Relaxed structures: In(101) on ZnO(10−10) (wurtzite structure)

The metal film is strained to fit the substrate, and the learned potential PET-MAD placed it. DFT then relaxed the substrate's upper half and the film's two nearest planes, with the rest of the film rigid.

The strained film alone (48 In atoms), relaxed in r2SCAN+rVV10:
48
Lattice="3.2252 5.1955 0 -16.1258 10.391 0 0 0 28.0313" pbc="T T F"
In -2.026 2.473 14.644
In 0.166 4.714 14.65
In -2.504 6.465 14.646
In -5.13 8.268 14.626
In -7.845 9.99 14.639
In -10.558 11.712 14.613
In -13.265 13.438 14.611
In -4.693 4.234 14.687
In -7.325 6.031 14.688
In -10.046 7.764 14.652
In -12.754 9.473 14.657
In -15.408 11.181 14.662
In 0.888 2.772 17.204
In -1.83 4.476 17.181
In 1.84 5.775 17.198
In -4.515 6.244 17.181
In -0.863 7.482 17.205
In -7.201 7.987 17.184
In -3.54 9.242 17.211
In -9.89 9.706 17.185
In -6.224 10.983 17.201
In -12.565 11.446 17.167
In -8.924 12.697 17.201
In -11.599 14.434 17.197
In -0.782 2.286 19.725
In -3.47 4.018 19.725
In 2.174 4.018 19.725
In -6.158 5.75 19.725
In -0.514 5.75 19.725
In -8.845 7.482 19.725
In -3.201 7.482 19.725
In -11.533 9.213 19.725
In -5.889 9.213 19.725
In -14.221 10.945 19.725
In -8.577 10.945 19.725
In -11.264 12.677 19.725
In -0.081 0.386 22.424
In -2.768 2.118 22.424
In -5.456 3.85 22.424
In 0.188 3.85 22.424
In -8.144 5.582 22.424
In -2.499 5.582 22.424
In -10.831 7.313 22.424
In -5.187 7.313 22.424
In -13.519 9.045 22.424
In -7.875 9.045 22.424
In -10.562 10.777 22.424
In -13.25 12.509 22.424

The substrate's slab alone (42 O and 42 Zn atoms), relaxed in r2SCAN+rVV10:
84
Lattice="3.2252 5.1955 0 -16.1258 10.391 0 0 0 28.0313" pbc="T T F"
O 0 1.986 5.5
O -9.675 7.181 5.5
O -6.45 7.181 5.5
O -3.225 7.181 5.5
O 0 7.181 5.5
O -12.9 12.377 5.5
O -9.675 12.377 5.5
Zn -0.003 0.167 5.771
Zn -6.453 5.362 5.771
Zn -3.228 5.362 5.771
Zn -0.003 5.362 5.771
Zn -12.904 10.557 5.771
Zn -9.678 10.557 5.771
Zn -6.453 10.557 5.771
Zn -1.612 2.583 6.318
Zn -11.287 7.779 6.318
Zn -8.062 7.779 6.318
Zn -4.837 7.779 6.318
Zn -1.612 7.779 6.318
Zn -14.512 12.974 6.318
Zn -11.287 12.974 6.318
O -4.84 4.55 6.381
O -1.615 4.55 6.381
O 1.61 4.55 6.381
O -14.516 9.746 6.381
O -11.291 9.746 6.381
O -8.066 9.746 6.381
O -4.84 9.746 6.381
O -1.613 1.973 8.28
Zn -8.063 5.197 8.28
Zn -4.838 5.197 8.28
Zn -1.613 5.197 8.28
Zn 1.613 5.197 8.28
O -8.063 7.169 8.28
O -4.838 7.169 8.28
O -1.613 7.169 8.28
Zn -14.513 10.393 8.28
Zn -11.288 10.393 8.28
Zn -8.063 10.393 8.28
O -14.513 12.364 8.28
O -11.288 12.364 8.28
O -8.063 12.364 8.28
Zn -3.226 2.618 9.129
Zn -0.001 2.618 9.129
Zn -9.677 7.813 9.129
Zn -6.452 7.813 9.129
Zn -3.226 7.813 9.129
Zn -12.902 13.009 9.129
Zn -9.677 13.009 9.129
O -6.451 4.583 9.18
O -3.226 4.583 9.18
O -0.001 4.583 9.18
O -12.901 9.778 9.18
O -9.676 9.778 9.18
O -6.451 9.779 9.18
O -12.901 14.974 9.18
O 0 1.987 11.044
O -9.676 7.182 11.044
O -6.45 7.182 11.044
O -3.225 7.182 11.044
O 0 7.182 11.044
O -12.901 12.378 11.044
O -9.676 12.378 11.044
Zn -0.001 0.02 11.136
Zn -6.451 5.216 11.136
Zn -3.226 5.216 11.136
Zn -0.001 5.216 11.136
Zn -12.901 10.411 11.136
Zn -9.676 10.411 11.136
Zn -6.451 10.411 11.136
Zn -1.613 2.797 11.659
Zn 1.613 2.797 11.659
Zn -11.288 7.993 11.659
Zn -8.063 7.993 11.659
Zn -4.838 7.993 11.659
Zn -1.613 7.993 11.659
Zn -11.288 13.188 11.659
O -4.838 4.617 11.955
O -1.613 4.617 11.955
O 1.612 4.617 11.955
O -14.514 9.812 11.955
O -11.289 9.812 11.955
O -8.064 9.812 11.955
O -4.838 9.812 11.955

The strained film alone (48 In atoms), relaxed in r2SCAN+rVV10:
48
Lattice="3.2252 5.1955 0 -16.1258 10.391 0 0 0 28.0313" pbc="T T F"
In 0.472 3.209 14.544
In -2.216 4.941 14.544
In -4.904 6.672 14.544
In 0.74 6.673 14.544
In -7.591 8.404 14.544
In -1.947 8.404 14.544
In -10.279 10.136 14.544
In -4.635 10.136 14.544
In -12.967 11.868 14.544
In -7.323 11.868 14.544
In -10.01 13.6 14.544
In -12.698 15.332 14.544
In -1.501 3.068 17.159
In -4.189 4.8 17.159
In 1.455 4.8 17.159
In -6.877 6.532 17.159
In -1.232 6.532 17.159
In -9.564 8.264 17.159
In -3.92 8.264 17.159
In -12.252 9.996 17.159
In -6.608 9.996 17.159
In -14.939 11.728 17.159
In -9.295 11.728 17.159
In -11.983 13.46 17.159
In -0.797 1.157 19.648
In -3.485 2.889 19.648
In -6.173 4.62 19.648
In -0.529 4.62 19.648
In -8.86 6.352 19.648
In -3.216 6.352 19.648
In -11.548 8.084 19.648
In -5.904 8.084 19.648
In -14.236 9.816 19.648
In -8.592 9.816 19.648
In -11.279 11.548 19.648
In -13.967 13.28 19.648
In 0.173 2.72 22.347
In -2.514 4.452 22.347
In -5.202 6.184 22.347
In 0.442 6.184 22.347
In -7.89 7.916 22.347
In -2.246 7.916 22.347
In -10.577 9.648 22.347
In -4.933 9.648 22.347
In -13.265 11.379 22.347
In -7.621 11.379 22.347
In -10.309 13.111 22.347
In -12.996 14.843 22.347
